Relaxed structures: F-43m GaN(110) on Fm-3m CdO(100)

3 cells of GaN(110) on 4 of CdO(100), with [001] along [001]; the film is strained by +4.7% and −1.3% in the plane and −1.4% along its normal. The learned potential PET-MAD placed the film on the substrate, for up to three pairs of terminations. DFT then relaxed up to 6 Å on each side of the interface, with the rest of the substrate held and the rest of the film rigid, and the same atoms of each slab alone.

The interface (40 Cd, 36 Ga, 36 N and 40 O atoms), relaxed in r2SCAN+rVV10:
152
Lattice="3.3274 3.3274 0 -6.6548 6.6548 0 0 0 53.76" pbc="T T F"
O 0 3.326 6.541
O 3.327 3.326 6.541
Cd -1.663 4.989 6.548
Cd 1.665 4.989 6.548
O -3.328 6.654 6.541
O 0 6.654 6.541
Cd -4.99 8.317 6.548
Cd -1.663 8.317 6.548
O 1.66 1.662 8.884
Cd -0.003 3.325 8.872
Cd 3.325 3.325 8.872
O -1.668 4.989 8.884
O 1.66 4.989 8.884
Cd -3.33 6.652 8.872
Cd -0.003 6.652 8.872
O -1.668 8.317 8.884
O 0 0 11.212
Cd -1.664 1.664 11.212
Cd 1.664 1.664 11.212
O -3.327 3.327 11.212
O 0 3.327 11.212
Cd -4.991 4.991 11.212
Cd -1.664 4.991 11.212
O -3.327 6.655 11.212
Cd 0 0 13.565
O -1.664 1.664 13.565
O 1.664 1.664 13.565
Cd -3.327 3.327 13.565
Cd 0 3.327 13.565
O -4.991 4.991 13.565
O -1.664 4.991 13.565
Cd -3.327 6.655 13.565
O 0 0 15.918
Cd -1.664 1.664 15.918
Cd 1.664 1.664 15.918
O -3.327 3.327 15.918
O 0 3.327 15.918
Cd -4.991 4.991 15.918
Cd -1.664 4.991 15.918
O -3.327 6.655 15.918
Cd 0 0 18.271
O -1.664 1.664 18.271
O 1.664 1.664 18.271
Cd -3.327 3.327 18.271
Cd 0 3.327 18.271
O -4.991 4.991 18.271
O -1.664 4.991 18.271
Cd -3.327 6.655 18.271
O 0 0 20.624
Cd -1.664 1.664 20.624
Cd 1.664 1.664 20.624
O -3.327 3.327 20.624
O 0 3.327 20.624
Cd -4.991 4.991 20.624
Cd -1.664 4.991 20.624
O -3.327 6.655 20.624
Cd 0 0 22.976
O -1.664 1.664 22.976
O 1.664 1.664 22.976
Cd -3.327 3.327 22.976
Cd 0 3.327 22.976
O -4.991 4.991 22.976
O -1.664 4.991 22.976
Cd -3.327 6.655 22.976
O 0.016 0.016 25.26
Cd 1.677 1.677 25.276
Cd -1.66 4.995 25.304
Cd 1.671 4.982 25.309
Cd -1.672 8.326 25.309
O -3.32 3.335 25.372
O -0.02 3.342 25.356
O -3.313 6.635 25.356
O 1.706 1.706 27.444
Cd 0.028 0.029 27.549
O -1.635 5.02 27.529
Cd -0.003 6.651 27.619
Cd 0.004 3.332 27.928
Cd -3.323 6.659 27.928
O 1.715 4.799 28.192
O -1.857 8.371 28.192
Ga -0.849 1.473 30.049
Ga -5.184 5.808 30.049
N 0.978 0.98 30.057
N -1.037 3.365 30.087
N -3.292 5.619 30.087
Ga -2.811 3.846 30.334
Ga 1.911 1.913 31.46
N 1.66 3.864 31.548
N -2.792 8.317 31.548
Ga -0.219 4.205 31.593
N -0.51 6.147 31.595
Ga -2.451 6.438 31.593
N 1.129 1.131 33.123
Ga -0.802 1.396 33.111
Ga -5.261 5.855 33.111
N -1.086 3.349 33.154
Ga -3.013 3.644 33.203
N -3.308 5.571 33.154
Ga 1.959 1.961 34.679
N 1.689 3.905 34.689
Ga -0.246 4.175 34.705
N -0.543 6.114 34.713
Ga -2.482 6.411 34.705
N -2.752 8.346 34.689
N 1.13 1.132 36.26
Ga -0.811 1.41 36.26
N -1.088 3.351 36.26
Ga -3.029 3.628 36.26
N -3.307 5.569 36.26
Ga -5.248 5.846 36.26
Ga 1.962 1.964 37.827
N 1.684 3.905 37.827
Ga -0.256 4.182 37.827
N -0.534 6.123 37.827
Ga -2.475 6.401 37.827
N -2.752 8.342 37.827
N 1.13 1.132 39.394
Ga -0.811 1.41 39.394
N -1.088 3.351 39.394
Ga -3.029 3.628 39.394
N -3.307 5.569 39.394
Ga -5.248 5.846 39.394
Ga 1.962 1.964 40.962
N 1.684 3.905 40.962
Ga -0.256 4.182 40.962
N -0.534 6.123 40.962
Ga -2.475 6.401 40.962
N -2.752 8.342 40.962
N 1.13 1.132 42.529
Ga -0.811 1.41 42.529
N -1.088 3.351 42.529
Ga -3.029 3.628 42.529
N -3.307 5.569 42.529
Ga -5.248 5.846 42.529
Ga 1.97 1.97 44.065
N 1.692 3.911 44.095
Ga -0.248 4.188 44.065
N -0.526 6.129 44.095
Ga -2.466 6.407 44.065
N -2.744 8.348 44.095
N 1.125 1.124 45.665
Ga -0.796 1.42 45.71
N -1.093 3.342 45.665
Ga -3.015 3.639 45.71
N -3.312 5.56 45.665
Ga -5.233 5.857 45.71
Ga -0.093 4.337 46.976
Ga -2.312 6.556 46.976
Ga -4.53 8.774 46.976
N 1.671 3.883 47.21
N -0.547 6.101 47.21
N -2.765 8.32 47.21

The strained slab of F-43m GaN(110) alone (36 Ga and 36 N atoms), relaxed in r2SCAN+rVV10:
72
Lattice="3.3274 3.3274 0 -6.6548 6.6548 0 0 0 30.24" pbc="T T F"
N 1.118 1.12 6.523
N -1.1 3.338 6.523
N -3.318 5.556 6.523
Ga -0.646 1.573 6.751
Ga -2.865 3.791 6.751
Ga -5.083 6.01 6.751
Ga 1.978 1.98 8.024
Ga -0.24 4.199 8.025
Ga -2.458 6.417 8.024
N 1.68 3.901 8.066
N -0.538 6.119 8.066
N -2.756 8.337 8.066
N 1.139 1.143 9.642
N -1.079 3.361 9.642
N -3.297 5.579 9.641
Ga -0.8 1.422 9.663
Ga -3.019 3.64 9.663
Ga -5.237 5.858 9.663
Ga 1.966 1.971 11.199
N 1.687 3.911 11.207
Ga -0.253 4.19 11.199
N -0.531 6.129 11.207
Ga -2.471 6.408 11.199
N -2.75 8.347 11.207
N 1.135 1.142 12.766
Ga -0.806 1.42 12.766
N -1.083 3.361 12.766
Ga -3.024 3.638 12.766
N -3.301 5.579 12.766
Ga -5.243 5.856 12.766
Ga 1.967 1.974 14.334
N 1.69 3.915 14.334
Ga -0.251 4.193 14.334
N -0.529 6.134 14.334
Ga -2.47 6.411 14.334
N -2.747 8.352 14.334
N 1.135 1.142 15.901
Ga -0.806 1.42 15.901
N -1.083 3.361 15.901
Ga -3.024 3.638 15.901
N -3.301 5.579 15.901
Ga -5.243 5.856 15.901
Ga 1.967 1.974 17.468
N 1.69 3.915 17.468
Ga -0.251 4.193 17.468
N -0.529 6.134 17.468
Ga -2.47 6.411 17.468
N -2.747 8.352 17.468
N 1.135 1.142 19.036
Ga -0.806 1.42 19.036
N -1.083 3.361 19.036
Ga -3.024 3.638 19.036
N -3.301 5.579 19.036
Ga -5.243 5.856 19.036
Ga 1.976 1.98 20.572
N 1.697 3.921 20.602
Ga -0.243 4.199 20.572
N -0.521 6.139 20.602
Ga -2.461 6.417 20.572
N -2.739 8.358 20.602
N 1.13 1.134 22.172
Ga -0.791 1.431 22.216
N -1.088 3.352 22.172
Ga -3.01 3.649 22.216
N -3.307 5.571 22.172
Ga -5.228 5.867 22.216
Ga 2.13 2.129 23.482
Ga -0.088 4.348 23.482
Ga -2.307 6.566 23.482
N 1.676 3.893 23.716
N -0.542 6.112 23.716
N -2.76 8.33 23.716
